Relaxed structures from a DFT study of these cases, among others:
- tricarbonyl(trimethylenemethane)ruthenium adsorbed on a full inhibitor layer of acetic acid (bound by AcOH + OH* → C2H3O2* + H2O; 5.7 per nm²) on wurtzite CoO(0001) with 5.7 bridging OH per nm² (a model of cobalt's native oxide)
- the reaction [C2H3O2]* + Ru(tmm)(CO)3 → [C2H3O2]Ru(tmm)(CO)2* + CO (Ru(tmm)(CO)3 = tricarbonyl(trimethylenemethane)ruthenium) at a full inhibitor layer of acetic acid (bound by AcOH + OH* → C2H3O2* + H2O; 5.7 per nm²) on wurtzite CoO(0001) with 5.7 bridging OH per nm² (a model of cobalt's native oxide)
- the reaction Ru(tmm)(CO)3 → C7H5O3Ru* + H* (by C-H scission; Ru(tmm)(CO)3 = tricarbonyl(trimethylenemethane)ruthenium) at a full inhibitor layer of acetic acid (bound by AcOH + OH* → C2H3O2* + H2O; 5.7 per nm²) on wurtzite CoO(0001) with 5.7 bridging OH per nm² (a model of cobalt's native oxide)
- the reaction Ru(tmm)(CO)3 → Ru(tmm)(CO)2* + CO (Ru(tmm)(CO)3 = tricarbonyl(trimethylenemethane)ruthenium) at a full inhibitor layer of acetic acid (bound by AcOH + OH* → C2H3O2* + H2O; 5.7 per nm²) on wurtzite CoO(0001) with 5.7 bridging OH per nm² (a model of cobalt's native oxide)
- tricarbonyl(trimethylenemethane)ruthenium adsorbed on a full inhibitor layer of acetic acid (bound by AcOH + OH* → C2H3O2* + H2O; 5.7 per nm²), less one molecule per cell, on wurtzite CoO(0001) with 5.7 bridging OH per nm² (a model of cobalt's native oxide)
- the reaction O-H* + Ru(tmm)(CO)3 → O-Ru(CO)3(tmm·H)* (Ru(tmm)(CO)3 = tricarbonyl(trimethylenemethane)ruthenium) at a full inhibitor layer of acetic acid (bound by AcOH + OH* → C2H3O2* + H2O; 5.7 per nm²), less one molecule per cell, on wurtzite CoO(0001) with 5.7 bridging OH per nm² (a model of cobalt's native oxide)
- the reaction Ru(tmm)(CO)3 → C7H5O3Ru* + H* (by C-H scission, and then H2O leaves to the gas; Ru(tmm)(CO)3 = tricarbonyl(trimethylenemethane)ruthenium) at a full inhibitor layer of acetic acid (bound by AcOH + OH* → C2H3O2* + H2O; 5.7 per nm²), less one molecule per cell, on wurtzite CoO(0001) with 5.7 bridging OH per nm² (a model of cobalt's native oxide)
- the reaction Ru(tmm)(CO)3 → Ru(tmm)(CO)2* + CO (Ru(tmm)(CO)3 = tricarbonyl(trimethylenemethane)ruthenium) at a full inhibitor layer of acetic acid (bound by AcOH + OH* → C2H3O2* + H2O; 5.7 per nm²), less one molecule per cell, on wurtzite CoO(0001) with 5.7 bridging OH per nm² (a model of cobalt's native oxide)

They can include metastable forms and reference structures, such as a clean host or a free molecule. Learned potentials proposed many of the starting structures, and made any amorphous part.

A slab (C23Co48H38O67Ru), relaxed in r2SCAN+rVV10 with the first 40 atoms held:
177
Lattice="12.7368 0 0 -6.3684 11.0304 0 0 0 30" pbc="T T F"
H 1.754 0.906 6
H 8.122 0.905 6.001
H 0.161 3.662 6
H 6.529 3.664 6.001
H -1.429 6.42 6.001
H 4.937 6.42 6
H -3.023 9.176 6.001
H 3.343 9.177 6.001
O 1.616 0.841 6.953
O 7.983 0.842 6.953
O 4.662 0.851 7.036
O 11.029 0.853 7.035
O 0.023 3.599 6.952
O 3.07 3.609 7.035
O 6.391 3.6 6.953
O 9.437 3.61 7.036
O -1.568 6.356 6.953
O 1.477 6.366 7.035
O 4.799 6.357 6.953
O 7.845 6.368 7.035
O -3.161 9.113 6.953
O -0.115 9.124 7.035
O 3.206 9.114 6.953
O 6.253 9.125 7.036
Co -0.131 1.685 7.573
Co 6.237 1.686 7.574
Co -1.722 4.443 7.574
Co 4.645 4.444 7.575
Co -3.314 7.199 7.574
Co 3.053 7.201 7.575
Co -4.906 9.958 7.574
Co 1.461 9.959 7.574
Co 3.227 1.888 7.74
Co 9.595 1.89 7.74
Co 1.635 4.645 7.739
Co 8.002 4.647 7.74
Co 0.044 7.403 7.741
Co 6.411 7.405 7.74
Co -1.549 10.16 7.74
Co 4.818 10.162 7.739
O -0.063 1.847 9.534
O 6.334 1.815 9.529
O -1.674 4.609 9.527
O 4.717 4.605 9.543
O 3.124 7.334 9.545
O -3.248 7.353 9.537
O -4.759 10.134 9.518
O 1.601 10.106 9.512
O 3.176 1.841 9.688
O 9.532 1.835 9.687
O 1.553 4.576 9.69
O 7.896 4.587 9.677
O -0.015 7.313 9.676
O 6.3 7.339 9.68
O -1.63 10.087 9.681
O 4.775 10.129 9.678
Co 1.528 0.932 10.196
Co 7.912 0.895 10.215
Co 6.279 3.645 10.214
Co -0.101 3.683 10.207
Co -1.669 6.435 10.215
Co 0.015 9.19 10.221
Co 3.165 9.169 10.208
Co 6.4 9.213 10.244
Co 4.773 0.909 10.317
Co 3.163 3.688 10.339
Co 9.505 3.69 10.313
Co 4.686 6.421 10.277
Co 7.917 6.443 10.305
Co -3.24 9.164 10.275
Co 11.128 0.937 10.359
Co 1.575 6.418 10.361
O 1.517 0.941 12.137
O 3.292 9.15 12.145
O 7.948 0.797 12.153
O 6.286 3.544 12.155
O -0.139 3.698 12.152
O -1.598 6.446 12.156
O 4.713 6.407 12.245
O -3.186 9.1 12.235
O 0.051 9.194 12.154
O 6.472 9.24 12.177
O 4.741 0.868 12.277
O 11.063 0.917 12.331
O 3.13 3.674 12.311
O 9.429 3.677 12.266
O 1.544 6.392 12.334
O 7.865 6.425 12.257
Co -0.047 1.872 12.83
Co -1.696 4.633 12.84
Co 6.289 7.411 12.845
Co -1.566 10.03 12.841
Co 1.681 10.011 12.816
Co 6.392 1.727 12.862
Co 3.123 1.8 12.864
Co 9.435 1.827 12.908
Co 1.474 4.526 12.914
Co 4.778 4.553 12.864
Co 7.801 4.563 12.872
Co -3.213 7.265 12.888
Co -0.042 7.387 12.881
Co 3.15 7.362 12.913
Co 4.855 10.076 12.869
Co -4.695 10.167 12.859
O 0.064 2.186 14.741
O -2.027 4.877 14.748
O 1.964 9.813 14.736
O 3.08 1.403 14.767
O 6.764 1.683 14.772
O 9.012 1.857 14.809
O 1.155 4.161 14.806
O 5.148 4.695 14.769
O 7.401 4.694 14.788
O -3.138 6.838 14.795
O -0.272 7.725 14.799
O 2.971 7.797 14.815
O 6.258 7.815 14.757
O -1.385 9.687 14.755
O 5.262 9.837 14.775
O -4.354 10.448 14.763
C 2.619 0.372 15.334
C 0.533 3.196 15.339
C 6.269 4.757 15.347
C -2.646 5.808 15.338
C -0.831 8.719 15.346
C 2.571 8.876 15.335
C 5.913 8.897 15.316
C 7.883 1.734 15.362
C 2.786 0.3 16.825
C 0.345 3.251 16.826
C 6.238 4.96 16.835
C -2.784 5.676 16.829
C -0.875 8.749 16.85
C 2.834 9.095 16.797
C 6.307 9.053 16.759
C 7.854 1.616 16.859
H 7.34 8.728 16.873
H 3.374 10.036 16.911
H 5.989 6.011 17.004
H 7.771 0.554 17.1
H 3.715 0.785 17.116
H -0.198 4.163 17.076
H 9.735 4.639 17.083
H 6.19 10.085 17.082
H -0.208 2.387 17.183
H -3.558 6.34 17.207
H 3.408 8.275 17.213
H -1.896 8.518 17.161
H -0.642 9.752 17.208
H -3.606 10.299 17.167
H 1.958 0.838 17.293
H 8.771 2.003 17.299
H 6.977 2.117 17.266
H 1.321 3.311 17.309
H 5.455 4.345 17.278
H 7.202 4.744 17.287
H 3.273 5.49 17.342
H -1.83 5.94 17.293
H -0.196 8.014 17.277
H 1.889 9.182 17.336
H 5.679 8.408 17.378
H 1.502 5.822 17.646
C 2.506 5.785 18.049
H 4.955 6.152 19.061
C 2.842 6.648 19.136
O 4.444 2.484 19.194
C 3.762 3.338 19.536
C 4.137 6.443 19.708
H 0.773 6.919 19.731
O -0.04 3.362 20.064
C 0.982 3.877 20.06
Ru 2.654 4.802 20.072
C 1.796 6.872 20.085
H 4.406 6.992 20.603
H 2.015 7.433 20.985
C 2.962 4.646 21.954
O 3.161 4.586 23.079

A slab (C23Co48H38O67Ru), relaxed in r2SCAN+rVV10 with the first 40 atoms held:
177
Lattice="12.7368 0 0 -6.3684 11.0304 0 0 0 30" pbc="T T F"
H 1.754 0.906 6
H 8.122 0.905 6.001
H 0.161 3.662 6
H 6.529 3.664 6.001
H -1.429 6.42 6.001
H 4.937 6.42 6
H -3.023 9.176 6.001
H 3.343 9.177 6.001
O 1.616 0.841 6.953
O 7.983 0.842 6.953
O 4.662 0.851 7.036
O 11.029 0.853 7.035
O 0.023 3.599 6.952
O 3.07 3.609 7.035
O 6.391 3.6 6.953
O 9.437 3.61 7.036
O -1.568 6.356 6.953
O 1.477 6.366 7.035
O 4.799 6.357 6.953
O 7.845 6.368 7.035
O -3.161 9.113 6.953
O -0.115 9.124 7.035
O 3.206 9.114 6.953
O 6.253 9.125 7.036
Co -0.131 1.685 7.573
Co 6.237 1.686 7.574
Co -1.722 4.443 7.574
Co 4.645 4.444 7.575
Co -3.314 7.199 7.574
Co 3.053 7.201 7.575
Co -4.906 9.958 7.574
Co 1.461 9.959 7.574
Co 3.227 1.888 7.74
Co 9.595 1.89 7.74
Co 1.635 4.645 7.739
Co 8.002 4.647 7.74
Co 0.044 7.403 7.741
Co 6.411 7.405 7.74
Co -1.549 10.16 7.74
Co 4.818 10.162 7.739
O -0.058 1.842 9.535
O 6.344 1.808 9.531
O -1.667 4.604 9.527
O 4.722 4.593 9.544
O -3.244 7.348 9.537
O 3.126 7.332 9.541
O -4.757 10.131 9.518
O 1.6 10.098 9.514
O 3.18 1.835 9.689
O 9.536 1.824 9.689
O 1.558 4.568 9.691
O 7.9 4.58 9.676
O -0.016 7.313 9.675
O 6.309 7.335 9.678
O -1.624 10.082 9.682
O 4.773 10.123 9.678
Co 1.531 0.928 10.2
Co 7.918 0.882 10.225
Co 6.287 3.635 10.217
Co -0.097 3.675 10.212
Co -1.665 6.429 10.218
Co 0.019 9.185 10.235
Co 3.163 9.164 10.211
Co 6.4 9.211 10.24
Co 4.78 0.905 10.314
Co 3.167 3.681 10.343
Co 9.511 3.683 10.305
Co 4.692 6.414 10.258
Co 7.924 6.436 10.305
Co -3.237 9.16 10.27
Co 11.136 0.931 10.361
Co 1.575 6.416 10.351
O 1.523 0.941 12.142
O 3.287 9.144 12.148
O 7.958 0.778 12.166
O 6.298 3.534 12.16
O -0.144 3.688 12.156
O -1.599 6.448 12.159
O 4.721 6.404 12.22
O -3.188 9.104 12.231
O 0.063 9.197 12.169
O 6.463 9.238 12.173
O 4.757 0.872 12.275
O 11.086 0.911 12.335
O 3.134 3.671 12.319
O 9.437 3.667 12.256
O 1.539 6.392 12.32
O 7.867 6.414 12.256
Co -1.701 4.634 12.839
Co 4.788 4.551 12.85
Co 6.289 7.406 12.833
Co -1.563 10.032 12.832
Co 6.408 1.721 12.871
Co 3.135 1.794 12.864
Co 9.452 1.818 12.891
Co -0.033 1.869 12.859
Co 1.473 4.527 12.9
Co 7.815 4.551 12.878
Co -3.218 7.27 12.883
Co 3.158 7.348 12.89
Co -0.042 7.386 12.888
Co 1.695 10.002 12.858
Co 4.849 10.068 12.878
Co -4.702 10.161 12.854
O 5.203 4.828 14.725
O -2.069 4.891 14.742
O 6.27 7.812 14.742
O -1.427 9.687 14.747
O 3.076 1.367 14.76
O 6.791 1.664 14.784
O 9.04 1.836 14.794
O 0.051 2.232 14.77
O 1.038 4.26 14.786
O 7.448 4.706 14.799
O -3.146 6.871 14.794
O -0.305 7.731 14.802
O 2.919 7.694 14.797
O 1.952 9.732 14.783
O 5.197 9.794 14.788
O -4.436 10.455 14.768
C 2.544 0.378 15.333
C 0.407 3.312 15.33
C 6.31 4.885 15.325
C -2.659 5.838 15.337
C -0.886 8.715 15.345
C 5.869 8.864 15.32
C 7.917 1.708 15.358
C 2.468 8.729 15.361
O 3.291 3.782 16.72
C 2.619 0.338 16.835
C 0.044 3.453 16.781
C 6.262 5.172 16.799
C -2.773 5.717 16.831
C -0.977 8.73 16.845
C 6.215 8.99 16.776
C 7.932 1.622 16.859
H -0.998 3.163 16.912
C 2.58 8.793 16.859
H 7.275 8.768 16.9
H 5.398 5.795 17.017
H 0.207 4.473 17.116
H 9.575 4.729 17.077
H 7.177 5.658 17.126
H -2.011 8.509 17.119
H 3.484 9.358 17.098
H 5.989 9.988 17.145
H 1.633 0.591 17.233
H 8.649 0.861 17.166
H 3.355 1.051 17.198
H 6.941 1.396 17.246
H -3.418 6.492 17.237
H -0.743 9.728 17.217
H -3.509 10.36 17.168
H 8.275 2.578 17.26
H 6.149 4.228 17.339
H -1.779 5.803 17.273
H 2.668 7.793 17.28
H -0.326 7.984 17.293
H 5.653 8.25 17.348
H 1.733 9.323 17.288
H 0.661 2.775 17.375
C 3.159 4.204 17.77
O 0.34 6.291 19.293
C 1.334 5.727 19.392
H 2.237 1.99 19.638
Ru 2.961 4.757 19.604
C 4.124 6.267 19.564
O 4.841 7.161 19.585
H 4.651 2.457 19.763
C 2.066 2.824 20.309
C 4.432 3.281 20.432
H 1.061 2.922 20.701
H 5.284 3.737 20.92
C 3.161 3.314 21.088
C 2.892 4.509 21.828
H 1.907 4.645 22.256
H 3.708 4.993 22.349

A slab (C23Co48H38O67Ru), relaxed in r2SCAN+rVV10 with the first 40 atoms held:
177
Lattice="12.7368 0 0 -6.3684 11.0304 0 0 0 30" pbc="T T F"
H 1.754 0.906 6
H 8.122 0.905 6.001
H 0.161 3.662 6
H 6.529 3.664 6.001
H -1.429 6.42 6.001
H 4.937 6.42 6
H -3.023 9.176 6.001
H 3.343 9.177 6.001
O 1.616 0.841 6.953
O 7.983 0.842 6.953
O 4.662 0.851 7.036
O 11.029 0.853 7.035
O 0.023 3.599 6.952
O 3.07 3.609 7.035
O 6.391 3.6 6.953
O 9.437 3.61 7.036
O -1.568 6.356 6.953
O 1.477 6.366 7.035
O 4.799 6.357 6.953
O 7.845 6.368 7.035
O -3.161 9.113 6.953
O -0.115 9.124 7.035
O 3.206 9.114 6.953
O 6.253 9.125 7.036
Co -0.131 1.685 7.573
Co 6.237 1.686 7.574
Co -1.722 4.443 7.574
Co 4.645 4.444 7.575
Co -3.314 7.199 7.574
Co 3.053 7.201 7.575
Co -4.906 9.958 7.574
Co 1.461 9.959 7.574
Co 3.227 1.888 7.74
Co 9.595 1.89 7.74
Co 1.635 4.645 7.739
Co 8.002 4.647 7.74
Co 0.044 7.403 7.741
Co 6.411 7.405 7.74
Co -1.549 10.16 7.74
Co 4.818 10.162 7.739
O -0.063 1.846 9.534
O 6.333 1.815 9.529
O -1.673 4.608 9.527
O 4.716 4.604 9.544
O 3.124 7.332 9.545
O -3.247 7.352 9.536
O -4.759 10.133 9.518
O 1.601 10.104 9.512
O 3.176 1.84 9.688
O 9.531 1.834 9.686
O 1.555 4.574 9.69
O 7.896 4.586 9.677
O -0.014 7.312 9.676
O 6.3 7.338 9.68
O -1.63 10.086 9.681
O 4.774 10.128 9.678
Co 1.528 0.931 10.196
Co 7.911 0.893 10.215
Co 6.278 3.644 10.214
Co -0.1 3.682 10.207
Co -1.668 6.434 10.215
Co 0.014 9.188 10.222
Co 3.164 9.167 10.208
Co 6.399 9.212 10.243
Co 4.772 0.909 10.316
Co 3.163 3.687 10.342
Co 9.505 3.689 10.311
Co 4.687 6.419 10.277
Co 7.918 6.442 10.304
Co -3.24 9.162 10.275
Co 11.127 0.936 10.358
Co 1.575 6.416 10.362
O 1.517 0.941 12.137
O 3.291 9.148 12.145
O 7.946 0.795 12.153
O 6.286 3.543 12.156
O -0.138 3.697 12.152
O -1.598 6.446 12.156
O 4.715 6.407 12.246
O -3.187 9.099 12.235
O 0.051 9.193 12.155
O 6.471 9.241 12.176
O 4.739 0.867 12.276
O 11.061 0.917 12.33
O 3.133 3.675 12.315
O 9.431 3.676 12.264
O 1.544 6.39 12.336
O 7.865 6.425 12.256
Co -0.049 1.871 12.828
Co -1.696 4.633 12.839
Co 6.29 7.412 12.844
Co -1.566 10.029 12.84
Co 1.682 10.01 12.817
Co 6.39 1.725 12.86
Co 3.122 1.8 12.867
Co 9.433 1.826 12.909
Co 1.475 4.523 12.917
Co 4.781 4.554 12.869
Co 7.803 4.562 12.867
Co -3.213 7.265 12.889
Co -0.042 7.386 12.883
Co 3.15 7.36 12.912
Co 4.853 10.076 12.867
Co -4.696 10.167 12.858
O 0.059 2.179 14.739
O -2.027 4.876 14.748
O 1.968 9.812 14.737
O 3.079 1.4 14.769
O 6.756 1.681 14.77
O 9.003 1.867 14.808
O 1.154 4.152 14.808
O 5.159 4.709 14.774
O 7.412 4.693 14.782
O -3.138 6.838 14.795
O -0.27 7.727 14.8
O 2.97 7.793 14.814
O 6.265 7.82 14.755
O -1.385 9.687 14.754
O 5.26 9.838 14.773
O -4.355 10.445 14.764
C 2.619 0.368 15.335
C 0.531 3.187 15.339
C 6.282 4.768 15.347
C -2.646 5.807 15.337
C -0.827 8.723 15.347
C 2.572 8.872 15.335
C 5.915 8.9 15.314
C 7.873 1.745 15.36
C 2.79 0.293 16.826
C 0.341 3.238 16.826
C 6.273 4.99 16.832
C -2.783 5.676 16.829
C 2.837 9.09 16.797
C 6.304 9.058 16.758
C 7.848 1.641 16.859
H 7.331 8.719 16.881
C -0.862 8.76 16.85
H 3.41 10.013 16.904
H 6.261 6.072 16.986
H 7.933 0.582 17.113
H 3.729 0.762 17.111
H -0.22 4.139 17.076
H 9.758 4.636 17.086
H 6.2 10.093 17.075
H -0.197 2.363 17.181
H -3.571 6.325 17.204
H 3.384 8.255 17.221
H -1.88 8.529 17.169
H -0.628 9.766 17.201
H -3.62 10.293 17.168
H 1.975 0.849 17.297
H 6.905 2.011 17.257
H 8.697 2.163 17.296
H 1.316 3.315 17.31
H 5.377 4.558 17.273
H 7.168 4.585 17.297
H 3.169 5.564 17.317
H -1.835 5.963 17.292
H -0.178 8.029 17.277
H 1.895 9.214 17.332
H 5.661 8.427 17.376
H 1.402 5.81 17.716
C 2.426 5.804 18.069
H 4.901 6.247 18.974
O 4.545 2.535 19.057
C 2.778 6.649 19.165
C 3.845 3.359 19.438
C 4.106 6.481 19.669
H 0.73 6.816 19.861
O 0.082 3.208 20.103
C 1.079 3.769 20.08
Ru 2.708 4.768 20.05
C 1.769 6.801 20.167
H 4.395 7.014 20.567
H 2.007 7.343 21.073
C 3.105 4.573 21.911
O 3.354 4.504 23.025

A slab (C16Co48H32O64), relaxed in r2SCAN+rVV10 with the first 40 atoms held:
160
Lattice="12.7368 0 0 -6.3684 11.0304 0 0 0 25" pbc="T T F"
H 1.754 0.906 6.001
H 8.122 0.905 6.001
H 0.161 3.662 6
H 6.529 3.664 6.001
H -1.429 6.42 6.001
H 4.937 6.42 6.001
H -3.023 9.176 6.001
H 3.343 9.177 6.001
O 1.616 0.841 6.953
O 7.983 0.842 6.953
O 4.662 0.851 7.036
O 11.029 0.853 7.035
O 0.023 3.599 6.952
O 3.07 3.609 7.035
O 6.391 3.6 6.953
O 9.437 3.61 7.036
O -1.568 6.356 6.953
O 1.477 6.366 7.035
O 4.799 6.357 6.953
O 7.845 6.368 7.035
O -3.161 9.113 6.953
O -0.115 9.124 7.035
O 3.206 9.114 6.953
O 6.253 9.125 7.036
Co -0.131 1.685 7.573
Co 6.237 1.686 7.574
Co -1.722 4.443 7.574
Co 4.645 4.444 7.574
Co -3.314 7.199 7.574
Co 3.053 7.201 7.574
Co -4.906 9.958 7.574
Co 1.461 9.959 7.574
Co 3.227 1.888 7.74
Co 9.595 1.89 7.74
Co 1.635 4.645 7.739
Co 8.002 4.647 7.74
Co 0.044 7.403 7.741
Co 6.411 7.405 7.739
Co -1.549 10.16 7.74
Co 4.818 10.162 7.739
O -0.045 1.824 9.537
O 6.352 1.785 9.531
O -1.654 4.583 9.529
O 4.739 4.574 9.543
O -3.232 7.33 9.537
O 3.149 7.316 9.541
O -4.75 10.111 9.522
O 1.61 10.077 9.514
O 3.18 1.81 9.687
O 9.544 1.813 9.69
O 1.565 4.555 9.688
O 7.909 4.566 9.676
O -0.014 7.303 9.673
O 6.32 7.323 9.679
O -1.617 10.065 9.682
O 4.78 10.117 9.679
Co 1.536 0.906 10.217
Co 7.929 0.864 10.225
Co 6.301 3.614 10.219
Co -0.084 3.656 10.216
Co -1.654 6.41 10.222
Co 0.024 9.172 10.239
Co 3.177 9.151 10.215
Co 6.402 9.196 10.242
Co 4.782 0.885 10.314
Co 3.177 3.657 10.327
Co 9.519 3.667 10.311
Co 1.585 6.405 10.331
Co 4.711 6.394 10.266
Co 7.933 6.418 10.305
Co -3.228 9.141 10.276
Co 11.143 0.92 10.368
O 7.965 0.773 12.165
O 1.512 0.936 12.16
O 6.302 3.524 12.16
O -0.134 3.681 12.161
O -1.601 6.434 12.161
O 4.731 6.382 12.23
O -3.188 9.093 12.238
O 3.291 9.139 12.151
O 0.068 9.183 12.173
O 6.464 9.223 12.175
O 4.758 0.85 12.277
O 11.101 0.914 12.346
O 3.151 3.643 12.297
O 9.441 3.662 12.264
O 1.551 6.389 12.298
O 7.881 6.404 12.256
Co -1.689 4.621 12.846
Co 6.303 7.393 12.837
Co -1.559 10.014 12.843
Co 6.409 1.708 12.866
Co 3.139 1.776 12.87
Co 9.458 1.813 12.9
Co -0.027 1.88 12.902
Co 1.498 4.524 12.864
Co 4.79 4.53 12.861
Co 7.813 4.546 12.884
Co -3.21 7.26 12.901
Co 3.168 7.335 12.882
Co -0.035 7.368 12.878
Co 1.697 9.996 12.859
Co 4.854 10.069 12.876
Co -4.704 10.152 12.856
O 6.252 7.795 14.745
O 3.078 1.36 14.77
O 6.78 1.651 14.778
O 9.028 1.825 14.798
O 0.114 2.261 14.811
O 1.214 4.229 14.762
O 5.154 4.72 14.758
O 7.403 4.683 14.793
O -2.033 4.86 14.751
O -3.155 6.814 14.804
O -0.3 7.683 14.792
O 2.935 7.693 14.784
O -1.428 9.636 14.754
O 1.945 9.719 14.783
O 5.199 9.788 14.785
O -4.417 10.438 14.768
C 2.56 0.359 15.34
C 6.268 4.796 15.344
C -2.667 5.779 15.342
C -0.887 8.659 15.342
C 5.857 8.85 15.32
C 7.904 1.69 15.357
C 0.596 3.299 15.353
C 2.493 8.728 15.352
C 2.649 0.306 16.839
C 0.459 3.431 16.843
C 6.258 5.055 16.823
C -2.841 5.611 16.826
C -0.985 8.654 16.843
C 2.651 8.815 16.845
C 6.195 8.974 16.78
C 7.906 1.538 16.852
H 7.25 8.736 16.911
H 9.484 4.62 17.016
H 6.78 5.996 17.001
H 8.148 0.496 17.07
H 0.26 4.471 17.096
H -2.022 8.439 17.11
H 3.397 9.584 17.056
H 5.982 9.976 17.145
H 3.44 0.961 17.197
H -0.324 2.779 17.221
H 5.239 5.116 17.198
H -3.496 6.377 17.235
H -0.744 9.645 17.231
H -3.553 10.312 17.167
H 1.693 0.639 17.251
H 6.927 1.765 17.268
H 8.682 2.16 17.296
H 1.413 3.159 17.301
H 6.808 4.269 17.341
H -1.864 5.663 17.309
H -0.34 7.895 17.279
H 2.978 7.863 17.257
H 5.612 8.243 17.344
H 1.716 9.128 17.306

A slab (C23Co48H38O67Ru), relaxed in r2SCAN+rVV10 with the first 40 atoms held:
177
Lattice="12.7368 0 0 -6.3684 11.0304 0 0 0 30" pbc="T T F"
H 1.754 0.906 6
H 8.122 0.905 6.001
H 0.161 3.662 6
H 6.529 3.664 6.001
H -1.429 6.42 6.001
H 4.937 6.42 6
H -3.023 9.176 6.001
H 3.343 9.177 6.001
O 1.616 0.841 6.953
O 7.983 0.842 6.953
O 4.662 0.851 7.036
O 11.029 0.853 7.035
O 0.023 3.599 6.952
O 3.07 3.609 7.035
O 6.391 3.6 6.953
O 9.437 3.61 7.036
O -1.568 6.356 6.953
O 1.477 6.366 7.035
O 4.799 6.357 6.953
O 7.845 6.368 7.035
O -3.161 9.113 6.953
O -0.115 9.124 7.035
O 3.206 9.114 6.953
O 6.253 9.125 7.036
Co -0.131 1.685 7.573
Co 6.237 1.686 7.574
Co -1.722 4.443 7.574
Co 4.645 4.444 7.575
Co -3.314 7.199 7.574
Co 3.053 7.201 7.575
Co -4.906 9.958 7.574
Co 1.461 9.959 7.574
Co 3.227 1.888 7.74
Co 9.595 1.89 7.74
Co 1.635 4.645 7.739
Co 8.002 4.647 7.74
Co 0.044 7.403 7.741
Co 6.411 7.405 7.74
Co -1.549 10.16 7.74
Co 4.818 10.162 7.739
O -0.058 1.831 9.537
O 6.326 1.812 9.528
O -1.674 4.616 9.525
O 4.731 4.605 9.535
O 3.123 7.334 9.541
O -3.25 7.368 9.536
O 1.594 10.102 9.511
O -4.761 10.162 9.529
O 3.151 1.814 9.689
O 9.534 1.833 9.689
O 1.549 4.564 9.69
O 7.897 4.591 9.674
O -0.013 7.313 9.676
O 6.309 7.345 9.68
O -1.634 10.077 9.681
O 4.771 10.126 9.676
Co 7.908 0.893 10.206
Co 6.288 3.64 10.214
Co -0.11 3.666 10.191
Co -1.675 6.444 10.212
Co 0.01 9.189 10.23
Co 3.159 9.171 10.204
Co 6.404 9.223 10.237
Co 1.51 0.938 10.286
Co 4.761 0.902 10.31
Co 3.176 3.668 10.302
Co 9.505 3.694 10.304
Co 1.575 6.413 10.345
Co 4.692 6.422 10.258
Co 7.926 6.444 10.307
Co -3.253 9.175 10.291
Co 11.131 0.933 10.364
O 7.943 0.784 12.143
O -0.19 3.675 12.136
O -1.602 6.473 12.15
O 3.293 9.16 12.139
O 1.482 1.027 12.242
O 6.318 3.536 12.152
O 4.72 6.419 12.221
O 0.06 9.194 12.163
O 6.488 9.259 12.171
O 4.748 0.86 12.265
O 11.084 0.923 12.335
O 3.188 3.667 12.263
O 9.421 3.682 12.256
O 1.555 6.373 12.326
O 7.886 6.421 12.257
O -3.211 9.122 12.255
Co 1.488 4.491 12.771
Co 4.815 4.564 12.833
Co -1.717 4.657 12.814
Co 6.306 7.416 12.805
Co -1.564 10.027 12.845
Co 1.69 10.01 12.836
Co 6.392 1.719 12.86
Co 3.158 1.818 12.921
Co 9.422 1.829 12.864
Co 7.806 4.568 12.904
Co -3.212 7.284 12.918
Co -0.029 7.383 12.876
Co 3.161 7.37 12.894
Co 4.864 10.067 12.864
Co -4.704 10.219 12.887
Co -0.096 1.933 12.998
O 1.157 3.359 14.358
O 5.16 4.713 14.733
O -1.947 4.856 14.729
O 6.277 7.746 14.72
O -1.431 9.597 14.741
O 3.253 1.27 14.778
O 6.744 1.647 14.773
O 8.984 1.862 14.766
O 7.406 4.679 14.819
O -3.105 6.789 14.808
O -0.239 7.686 14.798
O 2.951 7.79 14.792
O 5.224 9.733 14.775
O 1.955 9.809 14.759
O -4.456 10.493 14.807
O -0.876 1.567 14.981
H 2.748 5.232 14.975
C 7.867 1.709 15.347
C -2.575 5.772 15.342
C -0.854 8.651 15.348
C 5.877 8.787 15.312
C 2.668 0.318 15.368
C 6.262 4.761 15.353
C 2.499 8.829 15.352
C 1.36 3.72 15.587
C 2.042 5.037 15.781
H 1.29 5.834 15.775
C 11.379 1.212 15.944
O 0.978 3.014 16.535
H 2.577 5.068 16.727
C 2.857 0.22 16.848
C 7.895 1.628 16.845
C 6.177 4.906 16.843
C -2.68 5.607 16.829
C -0.936 8.667 16.845
C 2.635 8.933 16.842
C 6.191 8.878 16.776
H 7.219 8.554 16.933
H 9.62 4.63 17.035
H 3.866 0.535 17.111
H 5.422 5.653 17.088
H -1.971 8.461 17.125
H 3.47 9.606 17.053
H 8.665 0.924 17.158
H 6.923 1.345 17.24
H 8.174 2.607 17.241
H -0.698 9.665 17.213
H 6.045 9.888 17.152
H -3.712 10.243 17.202
H 2.159 0.914 17.326
H 5.839 3.959 17.271
H 7.138 5.178 17.271
H -1.679 5.603 17.265
H -3.285 6.393 17.275
H -0.286 7.922 17.296
H 2.829 7.962 17.29
H 5.54 8.193 17.323
H 1.742 9.377 17.276
H 11.03 2.651 18.159
H -0.097 0.794 18.382
Ru 0.995 3.415 18.701
C 0.991 5.282 18.748
C 2.85 3.219 18.928
O 0.959 6.43 18.895
C -1.222 3.134 19
O 3.976 3.087 19.147
C 0.358 1.31 19.22
H -1.728 3.995 19.421
H 1.074 0.747 19.806
C -0.372 2.362 19.845
C 0.407 3.147 20.769
H -0.055 4.016 21.224
H 1.142 2.64 21.383
